Relaxed surfaces of PtPd2B (Pnma)

Miller indices refer to the conventional cell with roughly a = 5.7 Å, b = 7.5 Å, c = 5.2 Å. A slab's termination, or an adsorbate's site, needn't be the most stable one. Unless it was free, the lattice is the bulk crystal's, which may come from another functional.

A (210) slab with H added as an adsorbate (32 B, 1 H, 64 Pd and 32 Pt atoms), relaxed in r2SCAN with the first 66 atoms held:
129
Lattice="10.1839 0 0 0 16.3078 0 0 0 24.8393" pbc="T T F"
Pd 0.754 12.815 6.579
Pd 5.846 12.815 6.579
Pd 1.661 4.613 6.682
Pd 6.753 4.613 6.682
Pd 3.323 8.984 6.916
Pd 8.415 8.984 6.916
Pt 1.678 15.525 6.927
Pt 6.77 15.525 6.927
Pd 4.294 0.833 7.123
Pd 9.385 0.833 7.123
Pt 0.687 7.519 7.129
Pt 5.779 7.519 7.129
B 2.482 13.613 7.109
B 7.574 13.613 7.109
B 0.014 5.606 7.173
B 5.106 5.606 7.173
Pd 0.746 10.252 7.272
Pd 5.838 10.252 7.272
Pd 1.81 2.03 7.366
Pd 6.902 2.03 7.366
Pt 4.195 3.797 7.714
Pt 9.287 3.797 7.714
Pt 3.41 11.87 7.673
Pt 8.502 11.87 7.673
Pd 3.271 6.471 7.861
Pd 8.363 6.471 7.861
Pd 4.222 14.595 7.935
Pd 9.314 14.595 7.935
B 2.474 10.079 8.348
B 7.566 10.079 8.348
B 2.696 0.131 8.412
B 7.788 0.131 8.412
B 0.099 2.105 8.451
B 5.191 2.105 8.451
Pd 0.763 5.656 9.182
Pd 5.854 5.656 9.182
Pd 1.747 13.737 9.169
Pd 6.839 13.737 9.169
Pt 0.874 0.281 9.542
Pt 5.966 0.281 9.542
Pt 1.744 8.427 9.489
Pt 6.836 8.427 9.489
Pd 4.323 9.884 9.521
Pd 9.415 9.884 9.521
Pd 3.417 1.842 9.659
Pd 8.509 1.842 9.659
B 2.551 6.505 9.816
B 7.643 6.505 9.816
B 0.035 14.614 9.865
B 5.127 14.614 9.865
Pd 1.803 11.213 10.009
Pd 6.895 11.213 10.009
Pd 0.836 3.164 10.091
Pd 5.928 3.164 10.091
Pt 3.408 4.657 10.334
Pt 8.5 4.657 10.334
Pt 4.258 12.756 10.272
Pt 9.35 12.756 10.272
Pd 3.376 15.564 10.497
Pd 8.468 15.564 10.497
Pd 4.287 7.412 10.578
Pd 9.379 7.412 10.578
B 0.019 11.014 11.068
B 5.111 11.014 11.068
B 2.565 2.96 11.272
B 7.657 2.96 11.272
Pd 1.744 6.567 11.762
Pd 6.834 6.572 11.761
Pd 0.832 14.727 11.841
Pd 5.925 14.721 11.842
Pt 0.862 9.324 12.012
Pt 5.946 9.322 12.017
Pt 1.713 1.221 12.069
Pt 6.804 1.221 12.07
Pd 8.472 10.808 12.245
Pd 4.349 2.767 12.334
Pd 9.435 2.761 12.334
Pd 3.381 10.811 12.254
B 0.014 7.472 12.521
B 5.09 7.471 12.523
B 2.585 15.674 12.476
B 7.674 15.672 12.476
Pd 0.868 12.144 12.674
Pd 5.965 12.135 12.68
Pd 1.757 4.094 12.803
Pd 6.871 4.103 12.82
Pt 4.295 5.549 12.846
Pt 3.424 13.699 12.796
Pt 8.518 13.698 12.796
Pt 9.381 5.555 12.856
Pd 4.299 0.239 13.168
Pd 9.387 0.237 13.171
Pd 3.294 8.304 13.167
Pd 8.412 8.315 13.161
B 2.646 11.888 13.879
B 7.748 11.888 13.874
B 0.153 13.853 13.932
B 5.247 13.85 13.931
B 5.042 3.898 13.992
B 10.103 3.899 13.993
Pd 1.678 15.691 14.407
Pd 6.77 15.685 14.41
Pd 0.759 7.505 14.481
Pd 5.853 7.511 14.469
Pt 1.641 10.202 14.623
Pt 6.779 10.188 14.631
Pt 0.859 2.11 14.666
Pt 5.965 2.108 14.67
Pd 3.29 3.737 15.024
Pd 4.357 11.944 14.966
Pd 9.447 11.938 14.975
Pd 8.373 3.732 15.073
B 5.032 0.364 15.23
B 10.121 0.365 15.233
Pt 8.372 6.468 15.238
B 2.552 8.422 15.188
B 7.684 8.372 15.168
Pd 1.742 13.145 15.217
Pd 6.84 13.137 15.217
Pt 3.233 6.473 15.263
Pd 0.766 4.995 15.427
Pt 4.223 14.764 15.412
Pt 9.314 14.763 15.415
Pd 5.883 5.001 15.46
Pd 4.229 9.363 15.64
Pd 3.308 1.181 15.741
Pd 9.325 9.353 15.695
Pd 8.395 1.172 15.755
H 4.45 5.897 16.23

A (210) slab with S added as an adsorbate (32 B, 64 Pd, 32 Pt and 1 S atoms), relaxed in r2SCAN with the first 66 atoms held:
129
Lattice="10.1839 0 0 0 16.3078 0 0 0 24.8393" pbc="T T F"
Pd 0.754 12.815 6.579
Pd 5.846 12.815 6.579
Pd 1.661 4.613 6.682
Pd 6.753 4.613 6.682
Pd 3.323 8.984 6.916
Pd 8.415 8.984 6.916
Pt 1.678 15.525 6.927
Pt 6.77 15.525 6.927
Pd 4.294 0.833 7.123
Pd 9.385 0.833 7.123
Pt 0.687 7.519 7.129
Pt 5.779 7.519 7.129
B 2.482 13.613 7.109
B 7.574 13.613 7.109
B 0.014 5.606 7.173
B 5.106 5.606 7.173
Pd 0.746 10.252 7.272
Pd 5.838 10.252 7.272
Pd 1.81 2.03 7.366
Pd 6.902 2.03 7.366
Pt 4.195 3.797 7.714
Pt 9.287 3.797 7.714
Pt 3.41 11.87 7.673
Pt 8.502 11.87 7.673
Pd 3.271 6.471 7.861
Pd 8.363 6.471 7.861
Pd 4.222 14.595 7.935
Pd 9.314 14.595 7.935
B 2.474 10.079 8.348
B 7.566 10.079 8.348
B 2.696 0.131 8.412
B 7.788 0.131 8.412
B 0.099 2.105 8.451
B 5.191 2.105 8.451
Pd 0.763 5.656 9.182
Pd 5.854 5.656 9.182
Pd 1.747 13.737 9.169
Pd 6.839 13.737 9.169
Pt 0.874 0.281 9.542
Pt 5.966 0.281 9.542
Pt 1.744 8.427 9.489
Pt 6.836 8.427 9.489
Pd 4.323 9.884 9.521
Pd 9.415 9.884 9.521
Pd 3.417 1.842 9.659
Pd 8.509 1.842 9.659
B 2.551 6.505 9.816
B 7.643 6.505 9.816
B 0.035 14.614 9.865
B 5.127 14.614 9.865
Pd 1.803 11.213 10.009
Pd 6.895 11.213 10.009
Pd 0.836 3.164 10.091
Pd 5.928 3.164 10.091
Pt 3.408 4.657 10.334
Pt 8.5 4.657 10.334
Pt 4.258 12.756 10.272
Pt 9.35 12.756 10.272
Pd 3.376 15.564 10.497
Pd 8.468 15.564 10.497
Pd 4.287 7.412 10.578
Pd 9.379 7.412 10.578
B 0.019 11.014 11.068
B 5.111 11.014 11.068
B 2.565 2.96 11.272
B 7.657 2.96 11.272
Pd 1.748 6.566 11.761
Pd 6.847 6.584 11.764
Pd 0.826 14.734 11.837
Pd 5.925 14.715 11.839
Pt 0.857 9.323 12.012
Pt 5.956 9.322 12.012
Pt 1.71 1.222 12.07
Pt 6.793 1.224 12.061
Pd 8.469 10.819 12.242
Pd 9.439 2.741 12.319
Pd 3.375 10.82 12.251
Pd 4.337 2.785 12.356
B 0.005 7.466 12.517
B 5.096 7.465 12.516
B 2.58 15.675 12.475
B 7.669 15.674 12.468
Pd 5.948 12.13 12.691
Pd 0.871 12.154 12.663
Pd 1.753 4.084 12.818
Pd 6.894 4.12 12.805
Pt 3.426 13.708 12.799
Pt 8.514 13.697 12.801
Pt 9.415 5.53 12.873
Pt 4.275 5.567 12.895
Pd 4.294 0.248 13.164
Pd 9.371 0.231 13.185
Pd 3.312 8.318 13.162
Pd 8.416 8.331 13.164
B 2.652 11.909 13.877
B 7.735 11.89 13.871
B 0.15 13.845 13.932
B 5.251 13.868 13.934
B 10.095 3.838 13.992
B 5.12 3.915 13.971
Pd 1.669 15.673 14.403
Pd 6.761 15.67 14.4
Pd 0.77 7.499 14.456
Pd 5.836 7.536 14.463
Pt 5.989 2.09 14.646
Pt 1.618 10.229 14.595
Pt 6.775 10.193 14.643
Pt 0.847 2.073 14.662
Pd 3.328 3.692 15.028
Pd 9.437 11.913 14.966
Pd 4.343 11.969 14.989
Pd 8.357 3.686 15.061
B 10.097 0.338 15.242
B 5.027 0.366 15.223
Pt 8.293 6.449 15.189
B 7.683 8.379 15.177
B 2.532 8.478 15.16
Pd 1.724 13.135 15.228
Pd 6.835 13.131 15.225
Pd 5.884 5.01 15.443
Pt 3.342 6.608 15.366
Pt 9.304 14.737 15.422
Pt 4.216 14.764 15.418
Pd 0.639 5.031 15.482
Pd 4.225 9.404 15.643
Pd 9.336 9.328 15.7
Pd 3.296 1.145 15.761
Pd 8.374 1.13 15.8
S 2.603 5.01 16.755

A (210) slab with S added as an adsorbate (32 B, 64 Pd, 32 Pt and 1 S atoms), relaxed in r2SCAN with the first 66 atoms held:
129
Lattice="10.1839 0 0 0 16.3078 0 0 0 24.8393" pbc="T T F"
Pd 0.754 12.815 6.579
Pd 5.846 12.815 6.579
Pd 1.661 4.613 6.682
Pd 6.753 4.613 6.682
Pd 3.323 8.984 6.916
Pd 8.415 8.984 6.916
Pt 1.678 15.525 6.927
Pt 6.77 15.525 6.927
Pd 4.294 0.833 7.123
Pd 9.385 0.833 7.123
Pt 0.687 7.519 7.129
Pt 5.779 7.519 7.129
B 2.482 13.613 7.109
B 7.574 13.613 7.109
B 0.014 5.606 7.173
B 5.106 5.606 7.173
Pd 0.746 10.252 7.272
Pd 5.838 10.252 7.272
Pd 1.81 2.03 7.366
Pd 6.902 2.03 7.366
Pt 4.195 3.797 7.714
Pt 9.287 3.797 7.714
Pt 3.41 11.87 7.673
Pt 8.502 11.87 7.673
Pd 3.271 6.471 7.861
Pd 8.363 6.471 7.861
Pd 4.222 14.595 7.935
Pd 9.314 14.595 7.935
B 2.474 10.079 8.348
B 7.566 10.079 8.348
B 2.696 0.131 8.412
B 7.788 0.131 8.412
B 0.099 2.105 8.451
B 5.191 2.105 8.451
Pd 0.763 5.656 9.182
Pd 5.854 5.656 9.182
Pd 1.747 13.737 9.169
Pd 6.839 13.737 9.169
Pt 0.874 0.281 9.542
Pt 5.966 0.281 9.542
Pt 1.744 8.427 9.489
Pt 6.836 8.427 9.489
Pd 4.323 9.884 9.521
Pd 9.415 9.884 9.521
Pd 3.417 1.842 9.659
Pd 8.509 1.842 9.659
B 2.551 6.505 9.816
B 7.643 6.505 9.816
B 0.035 14.614 9.865
B 5.127 14.614 9.865
Pd 1.803 11.213 10.009
Pd 6.895 11.213 10.009
Pd 0.836 3.164 10.091
Pd 5.928 3.164 10.091
Pt 3.408 4.657 10.334
Pt 8.5 4.657 10.334
Pt 4.258 12.756 10.272
Pt 9.35 12.756 10.272
Pd 3.376 15.564 10.497
Pd 8.468 15.564 10.497
Pd 4.287 7.412 10.578
Pd 9.379 7.412 10.578
B 0.019 11.014 11.068
B 5.111 11.014 11.068
B 2.565 2.96 11.272
B 7.657 2.96 11.272
Pd 6.767 6.414 11.738
Pd 1.751 6.629 11.76
Pd 0.839 14.638 11.824
Pd 5.926 14.752 11.83
Pt 1.726 1.205 12.045
Pt 0.87 9.344 12.047
Pt 5.917 9.303 11.976
Pt 6.782 1.229 12.079
Pd 3.371 10.817 12.231
Pd 4.347 2.726 12.326
Pd 9.452 2.82 12.345
Pd 8.46 10.83 12.29
B 10.164 7.514 12.547
B 2.547 15.634 12.453
B 7.674 15.698 12.499
B 5.148 7.422 12.551
Pd 5.967 12.163 12.661
Pd 1.776 4.138 12.77
Pt 4.259 5.53 12.839
Pd 0.781 12.091 12.795
Pt 3.432 13.677 12.763
Pt 8.501 13.733 12.84
Pd 6.874 3.987 12.932
Pt 9.392 5.584 12.883
Pd 9.423 0.265 13.036
Pd 8.27 8.231 12.992
Pd 4.249 0.233 13.183
Pd 3.411 8.33 13.184
B 2.657 11.941 13.829
B 4.937 3.894 13.944
B 5.256 13.928 13.859
B 10.145 3.918 14.035
B 7.752 11.881 13.958
B 0.107 13.94 14.067
Pd 0.932 7.585 14.44
Pd 1.62 15.634 14.376
Pd 6.673 15.73 14.399
Pd 5.972 7.377 14.484
Pt 6.64 10.212 14.548
Pt 0.969 2.151 14.583
Pt 1.9 10.201 14.709
Pt 5.718 2.078 14.883
Pd 9.416 9.717 14.903
Pd 4.318 11.817 14.992
Pd 3.254 3.629 15.085
B 7.674 8.568 15.12
B 4.788 0.289 15.228
B 10.175 0.496 15.204
Pd 8.433 1.582 15.234
Pd 8.451 4.301 15.201
Pt 3.362 6.413 15.238
B 2.782 8.351 15.201
Pd 9.355 12.32 15.167
Pd 1.782 13.119 15.246
Pd 6.703 13.163 15.216
Pd 0.919 5.085 15.375
Pt 8.691 6.906 15.354
Pt 4.169 14.653 15.41
Pt 9.185 15.048 15.393
Pd 5.745 4.89 15.523
Pd 3.11 1.05 15.945
Pd 4.414 9.228 15.853
S 7.009 3.081 16.554

A (210) slab with S added as an adsorbate (32 B, 64 Pd, 32 Pt and 1 S atoms), relaxed in r2SCAN with the first 66 atoms held:
129
Lattice="10.1839 0 0 0 16.3078 0 0 0 24.8393" pbc="T T F"
Pd 0.754 12.815 6.579
Pd 5.846 12.815 6.579
Pd 1.661 4.613 6.682
Pd 6.753 4.613 6.682
Pd 3.323 8.984 6.916
Pd 8.415 8.984 6.916
Pt 1.678 15.525 6.927
Pt 6.77 15.525 6.927
Pd 4.294 0.833 7.123
Pd 9.385 0.833 7.123
Pt 0.687 7.519 7.129
Pt 5.779 7.519 7.129
B 2.482 13.613 7.109
B 7.574 13.613 7.109
B 0.014 5.606 7.173
B 5.106 5.606 7.173
Pd 0.746 10.252 7.272
Pd 5.838 10.252 7.272
Pd 1.81 2.03 7.366
Pd 6.902 2.03 7.366
Pt 4.195 3.797 7.714
Pt 9.287 3.797 7.714
Pt 3.41 11.87 7.673
Pt 8.502 11.87 7.673
Pd 3.271 6.471 7.861
Pd 8.363 6.471 7.861
Pd 4.222 14.595 7.935
Pd 9.314 14.595 7.935
B 2.474 10.079 8.348
B 7.566 10.079 8.348
B 2.696 0.131 8.412
B 7.788 0.131 8.412
B 0.099 2.105 8.451
B 5.191 2.105 8.451
Pd 0.763 5.656 9.182
Pd 5.854 5.656 9.182
Pd 1.747 13.737 9.169
Pd 6.839 13.737 9.169
Pt 0.874 0.281 9.542
Pt 5.966 0.281 9.542
Pt 1.744 8.427 9.489
Pt 6.836 8.427 9.489
Pd 4.323 9.884 9.521
Pd 9.415 9.884 9.521
Pd 3.417 1.842 9.659
Pd 8.509 1.842 9.659
B 2.551 6.505 9.816
B 7.643 6.505 9.816
B 0.035 14.614 9.865
B 5.127 14.614 9.865
Pd 1.803 11.213 10.009
Pd 6.895 11.213 10.009
Pd 0.836 3.164 10.091
Pd 5.928 3.164 10.091
Pt 3.408 4.657 10.334
Pt 8.5 4.657 10.334
Pt 4.258 12.756 10.272
Pt 9.35 12.756 10.272
Pd 3.376 15.564 10.497
Pd 8.468 15.564 10.497
Pd 4.287 7.412 10.578
Pd 9.379 7.412 10.578
B 0.019 11.014 11.068
B 5.111 11.014 11.068
B 2.565 2.96 11.272
B 7.657 2.96 11.272
Pd 1.735 6.586 11.757
Pd 6.836 6.568 11.761
Pd 0.836 14.717 11.838
Pd 5.914 14.738 11.845
Pt 0.837 9.318 12.024
Pt 5.952 9.327 12.015
Pt 1.714 1.221 12.065
Pt 6.807 1.227 12.078
Pd 3.373 10.806 12.237
Pd 4.352 2.75 12.327
Pd 9.44 2.772 12.339
Pd 8.471 10.81 12.259
B 5.098 7.474 12.513
B 10.166 7.466 12.539
B 2.586 15.667 12.472
B 7.672 15.674 12.476
Pd 0.867 12.133 12.687
Pd 5.958 12.155 12.659
Pd 1.807 4.134 12.818
Pd 6.884 4.087 12.833
Pt 4.316 5.536 12.839
Pt 3.417 13.691 12.801
Pt 8.519 13.702 12.791
Pt 9.367 5.55 12.896
Pd 4.286 0.237 13.189
Pd 9.392 0.24 13.158
Pd 3.309 8.312 13.159
Pd 8.363 8.297 13.178
B 2.643 11.864 13.88
B 7.734 11.909 13.874
B 0.156 13.858 13.932
B 5.236 13.852 13.924
B 0.01 3.896 13.963
B 5.035 3.884 13.987
Pd 1.685 15.66 14.406
Pd 6.772 15.697 14.41
Pd 0.736 7.467 14.486
Pd 5.795 7.536 14.463
Pt 0.916 2.084 14.626
Pt 1.683 10.157 14.617
Pt 6.687 10.244 14.617
Pt 5.955 2.091 14.676
Pd 4.348 11.92 14.967
Pd 9.433 11.965 14.977
Pd 3.316 3.657 15.061
Pd 8.436 3.74 15.117
B 5.013 0.355 15.245
B 10.145 0.36 15.213
Pt 3.229 6.402 15.185
B 2.587 8.33 15.158
B 7.593 8.503 15.195
Pd 1.746 13.119 15.223
Pd 6.817 13.154 15.218
Pt 8.212 6.556 15.304
Pd 5.832 5.002 15.429
Pt 4.225 14.743 15.424
Pt 9.309 14.769 15.41
Pd 0.84 4.909 15.546
Pd 9.316 9.395 15.597
Pd 8.421 1.171 15.738
Pd 4.194 9.341 15.733
Pd 3.283 1.112 15.829
S 9.074 5.165 16.835

A (210) slab (32 B, 64 Pd and 32 Pt atoms), relaxed in r2SCAN with the first 66 atoms held:
128
Lattice="10.1839 0 0 0 16.3078 0 0 0 24.8393" pbc="T T F"
Pd 0.754 12.815 6.579
Pd 5.846 12.815 6.579
Pd 1.661 4.613 6.682
Pd 6.753 4.613 6.682
Pd 3.323 8.984 6.916
Pd 8.415 8.984 6.916
Pt 1.678 15.525 6.927
Pt 6.77 15.525 6.927
Pd 4.294 0.833 7.123
Pd 9.385 0.833 7.123
Pt 0.687 7.519 7.129
Pt 5.779 7.519 7.129
B 2.482 13.613 7.109
B 7.574 13.613 7.109
B 0.014 5.606 7.173
B 5.106 5.606 7.173
Pd 0.746 10.252 7.272
Pd 5.838 10.252 7.272
Pd 1.81 2.03 7.366
Pd 6.902 2.03 7.366
Pt 4.195 3.797 7.714
Pt 9.287 3.797 7.714
Pt 3.41 11.87 7.673
Pt 8.502 11.87 7.673
Pd 3.271 6.471 7.861
Pd 8.363 6.471 7.861
Pd 4.222 14.595 7.935
Pd 9.314 14.595 7.935
B 2.474 10.079 8.348
B 7.566 10.079 8.348
B 2.696 0.131 8.412
B 7.788 0.131 8.412
B 0.099 2.105 8.451
B 5.191 2.105 8.451
Pd 0.763 5.656 9.182
Pd 5.854 5.656 9.182
Pd 1.747 13.737 9.169
Pd 6.839 13.737 9.169
Pt 0.874 0.281 9.542
Pt 5.966 0.281 9.542
Pt 1.744 8.427 9.489
Pt 6.836 8.427 9.489
Pd 4.323 9.884 9.521
Pd 9.415 9.884 9.521
Pd 3.417 1.842 9.659
Pd 8.509 1.842 9.659
B 2.551 6.505 9.816
B 7.643 6.505 9.816
B 0.035 14.614 9.865
B 5.127 14.614 9.865
Pd 1.803 11.213 10.009
Pd 6.895 11.213 10.009
Pd 0.836 3.164 10.091
Pd 5.928 3.164 10.091
Pt 3.408 4.657 10.334
Pt 8.5 4.657 10.334
Pt 4.258 12.756 10.272
Pt 9.35 12.756 10.272
Pd 3.376 15.564 10.497
Pd 8.468 15.564 10.497
Pd 4.287 7.412 10.578
Pd 9.379 7.412 10.578
B 0.019 11.014 11.068
B 5.111 11.014 11.068
B 2.565 2.96 11.272
B 7.657 2.96 11.272
Pd 1.74 6.562 11.761
Pd 6.829 6.562 11.76
Pd 0.833 14.721 11.841
Pd 5.924 14.717 11.844
Pt 0.862 9.319 12.008
Pt 5.952 9.318 12.006
Pt 1.713 1.219 12.069
Pt 6.805 1.219 12.069
Pd 3.381 10.813 12.248
Pd 8.472 10.811 12.248
Pd 4.346 2.762 12.332
Pd 9.439 2.759 12.332
B 0.004 7.47 12.522
B 5.094 7.47 12.524
B 2.584 15.671 12.474
B 7.675 15.67 12.476
Pd 0.869 12.134 12.68
Pd 5.965 12.131 12.679
Pd 1.775 4.09 12.817
Pd 6.863 4.09 12.816
Pt 3.421 13.694 12.798
Pt 8.514 13.694 12.801
Pt 4.287 5.549 12.852
Pt 9.383 5.548 12.851
Pd 4.297 0.236 13.169
Pd 9.389 0.234 13.169
Pd 3.306 8.32 13.154
Pd 8.396 8.316 13.151
B 2.645 11.875 13.884
B 7.741 11.869 13.889
B 5.242 13.839 13.928
B 0.157 13.854 13.928
B 5.018 3.9 13.994
B 10.118 3.895 13.992
Pd 1.683 15.685 14.407
Pd 6.774 15.692 14.409
Pd 0.722 7.512 14.478
Pd 5.815 7.506 14.478
Pt 1.652 10.186 14.631
Pt 6.736 10.18 14.625
Pt 0.871 2.105 14.669
Pt 5.952 2.107 14.671
Pd 4.354 11.936 14.971
Pd 9.451 11.951 14.974
Pd 3.29 3.729 15.066
Pd 8.381 3.736 15.055
B 5.033 0.36 15.23
B 10.129 0.362 15.234
Pt 3.232 6.462 15.212
Pt 8.326 6.465 15.215
B 2.56 8.373 15.162
B 7.652 8.373 15.16
Pd 1.749 13.14 15.22
Pd 6.837 13.142 15.214
Pd 0.778 4.999 15.421
Pd 5.866 4.994 15.426
Pt 4.229 14.757 15.413
Pt 9.321 14.764 15.414
Pd 9.296 9.372 15.648
Pd 8.406 1.181 15.737
Pd 4.207 9.356 15.669
Pd 3.307 1.165 15.757

A (100) slab (8 B, 16 Pd and 8 Pt atoms), relaxed in r2SCAN:
32
Lattice="5.0919 0 0 0 7.6535 0 0 0 25.5297" pbc="T T F"
Pt 1.577 5.621 7.681
Pd 4.175 4.277 8.206
Pd 4.174 6.965 8.209
Pd 1.729 0.481 8.809
Pd 1.729 3.107 8.809
B 2.765 5.621 9.248
Pt 4.225 1.795 9.707
B 0.113 3.641 9.877
B 0.114 7.603 9.879
Pt 0.885 5.622 10.385
Pd 3.369 4.238 10.889
Pd 3.37 7.005 10.891
Pd 0.792 0.469 11.788
Pd 0.791 3.122 11.786
Pt 3.401 1.795 12.506
B 2.546 3.708 12.764
B 2.546 7.535 12.766
Pt 1.691 5.622 13.023
Pd 4.3 4.296 13.742
Pd 4.301 6.948 13.744
Pd 1.722 0.411 14.641
Pd 1.722 3.179 14.638
Pt 4.207 1.795 15.145
B 4.978 3.776 15.65
B 4.979 7.468 15.653
Pt 0.867 5.621 15.823
B 2.327 1.794 16.281
Pd 3.362 4.308 16.721
Pd 3.363 6.934 16.721
Pd 0.917 0.45 17.324
Pd 0.918 3.139 17.321
Pt 3.515 1.794 17.849

A (100) slab with H added as an adsorbate (16 B, 1 H, 32 Pd and 16 Pt atoms), relaxed in r2SCAN with the first 34 atoms held:
65
Lattice="5.0919 7.6535 0 -5.0919 7.6535 0 0 0 25.5297" pbc="T T F"
Pt -3.515 5.621 6.431
Pt 1.577 5.621 6.431
Pd -0.917 4.277 6.956
Pd -0.918 6.965 6.959
Pd 4.174 6.965 6.959
Pd -0.917 11.931 6.956
Pd 1.729 3.107 7.559
Pd -3.362 8.135 7.559
Pd 1.729 8.135 7.559
Pd 1.729 10.761 7.559
B -2.327 5.621 7.998
B 2.765 5.621 7.998
Pt -0.867 1.795 8.457
Pt -0.867 9.448 8.457
B 0.113 3.641 8.627
B -4.978 7.603 8.629
B 0.114 7.603 8.629
B 0.113 11.295 8.627
Pt 0.885 5.622 9.135
Pt 0.885 13.276 9.135
Pd -1.722 4.238 9.639
Pd -1.722 7.005 9.641
Pd 3.37 7.005 9.641
Pd -1.722 11.891 9.639
Pd 0.791 3.122 10.536
Pd -4.3 8.123 10.538
Pd 0.792 8.123 10.538
Pd 0.791 10.775 10.536
Pt -1.691 9.449 11.256
Pt 3.401 9.449 11.256
B -2.546 7.535 11.516
B 2.546 7.535 11.516
B -2.546 11.362 11.514
B 2.546 11.362 11.514
Pt -3.389 5.62 11.766
Pt 1.703 5.624 11.767
Pd -0.784 4.296 12.492
Pd 4.309 6.948 12.495
Pd -0.78 6.964 12.489
Pd -0.781 11.934 12.487
Pd 1.726 3.168 13.377
Pd -3.365 8.077 13.378
Pd 1.741 8.068 13.39
Pd 1.741 10.828 13.388
Pt -0.866 1.796 13.903
Pt -0.868 9.45 13.957
B -0.092 3.774 14.403
B -0.087 7.471 14.402
B -0.086 11.429 14.4
B -0.091 15.124 14.405
Pt 0.882 5.623 14.544
Pt 0.884 13.276 14.544
B 2.361 9.448 15.056
B -2.739 9.45 15.055
Pd -1.723 6.921 15.417
Pd -1.723 11.981 15.413
Pd -1.709 4.301 15.476
Pd 3.383 6.947 15.478
Pd 0.951 3.139 16.072
Pd -4.142 8.108 16.073
Pd 0.939 8.113 16.071
Pd 0.94 10.786 16.069
Pt 3.549 9.452 16.62
Pt -1.586 9.452 16.673
H -2.557 9.457 17.929

A (100) slab with S added as an adsorbate (16 B, 32 Pd, 16 Pt and 1 S atoms), relaxed in r2SCAN with the first 34 atoms held:
65
Lattice="5.0919 7.6535 0 -5.0919 7.6535 0 0 0 25.5297" pbc="T T F"
Pt -3.515 5.621 6.431
Pt 1.577 5.621 6.431
Pd -0.917 4.277 6.956
Pd -0.918 6.965 6.959
Pd 4.174 6.965 6.959
Pd -0.917 11.931 6.956
Pd 1.729 3.107 7.559
Pd -3.362 8.135 7.559
Pd 1.729 8.135 7.559
Pd 1.729 10.761 7.559
B -2.327 5.621 7.998
B 2.765 5.621 7.998
Pt -0.867 1.795 8.457
Pt -0.867 9.448 8.457
B 0.113 3.641 8.627
B -4.978 7.603 8.629
B 0.114 7.603 8.629
B 0.113 11.295 8.627
Pt 0.885 5.622 9.135
Pt 0.885 13.276 9.135
Pd -1.722 4.238 9.639
Pd -1.722 7.005 9.641
Pd 3.37 7.005 9.641
Pd -1.722 11.891 9.639
Pd 0.791 3.122 10.536
Pd -4.3 8.123 10.538
Pd 0.792 8.123 10.538
Pd 0.791 10.775 10.536
Pt -1.691 9.449 11.256
Pt 3.401 9.449 11.256
B -2.546 7.535 11.516
B 2.546 7.535 11.516
B -2.546 11.362 11.514
B 2.546 11.362 11.514
Pt -3.386 5.622 11.781
Pt 1.684 5.622 11.762
Pd -0.79 4.29 12.483
Pd -0.789 6.953 12.485
Pd 4.318 6.951 12.491
Pd -0.774 11.945 12.489
Pd 1.705 3.209 13.409
Pd 1.706 8.033 13.411
Pd -3.318 8.123 13.371
Pd 1.774 10.773 13.369
Pt -0.862 1.753 13.926
Pt -0.861 9.489 13.925
B -0.184 3.714 14.383
B -0.184 7.528 14.385
B 0.036 11.444 14.368
B 0.036 15.105 14.37
Pt 0.978 13.274 14.531
Pt 0.725 5.621 14.589
B 2.408 9.255 15.117
B -2.685 9.64 15.115
Pd 3.435 7.054 15.449
Pd -1.657 11.843 15.446
Pd -1.761 4.305 15.494
Pd -1.761 6.935 15.494
Pd -4.126 8.252 16.042
Pd 0.966 10.642 16.04
Pd 0.898 3.277 16.148
Pd 0.897 7.965 16.15
S 1.884 5.621 16.652
Pt -1.541 9.361 16.691
Pt 3.552 9.535 16.694

A (100) slab with S added as an adsorbate (16 B, 32 Pd, 16 Pt and 1 S atoms), relaxed in r2SCAN with the first 34 atoms held:
65
Lattice="5.0919 7.6535 0 -5.0919 7.6535 0 0 0 25.5297" pbc="T T F"
Pt -3.515 5.621 6.431
Pt 1.577 5.621 6.431
Pd -0.917 4.277 6.956
Pd -0.918 6.965 6.959
Pd 4.174 6.965 6.959
Pd -0.917 11.931 6.956
Pd 1.729 3.107 7.559
Pd -3.362 8.135 7.559
Pd 1.729 8.135 7.559
Pd 1.729 10.761 7.559
B -2.327 5.621 7.998
B 2.765 5.621 7.998
Pt -0.867 1.795 8.457
Pt -0.867 9.448 8.457
B 0.113 3.641 8.627
B -4.978 7.603 8.629
B 0.114 7.603 8.629
B 0.113 11.295 8.627
Pt 0.885 5.622 9.135
Pt 0.885 13.276 9.135
Pd -1.722 4.238 9.639
Pd -1.722 7.005 9.641
Pd 3.37 7.005 9.641
Pd -1.722 11.891 9.639
Pd 0.791 3.122 10.536
Pd -4.3 8.123 10.538
Pd 0.792 8.123 10.538
Pd 0.791 10.775 10.536
Pt -1.691 9.449 11.256
Pt 3.401 9.449 11.256
B -2.546 7.535 11.516
B 2.546 7.535 11.516
B -2.546 11.362 11.514
B 2.546 11.362 11.514
Pt -3.391 5.622 11.753
Pt 1.703 5.625 11.778
Pd -0.788 4.279 12.482
Pd 4.305 6.916 12.465
Pd -0.759 6.96 12.506
Pd -0.803 11.916 12.525
Pd 1.663 10.78 13.303
Pd 1.756 3.136 13.372
Pd -3.34 8.004 13.408
Pd 1.789 8.065 13.486
Pt -0.74 1.725 13.84
Pt -0.882 9.376 13.931
B -0.044 3.738 14.382
B -0.106 11.35 14.446
B -0.108 15.025 14.403
Pt 0.889 5.563 14.516
B -0.046 7.47 14.466
Pt 0.864 13.175 14.539
B 2.604 9.747 14.89
B -2.756 9.373 15.1
Pd -1.762 4.12 15.381
Pd 3.368 6.683 15.382
Pd -1.715 6.758 15.378
Pd -1.75 11.729 15.525
Pd 0.936 10.401 16.019
Pd 0.862 2.965 16.061
Pd -4.163 7.947 16.08
Pd 0.818 7.574 16.378
Pt 3.458 9.118 16.58
Pt -1.549 9.181 16.635
S 1.681 9.111 17.983
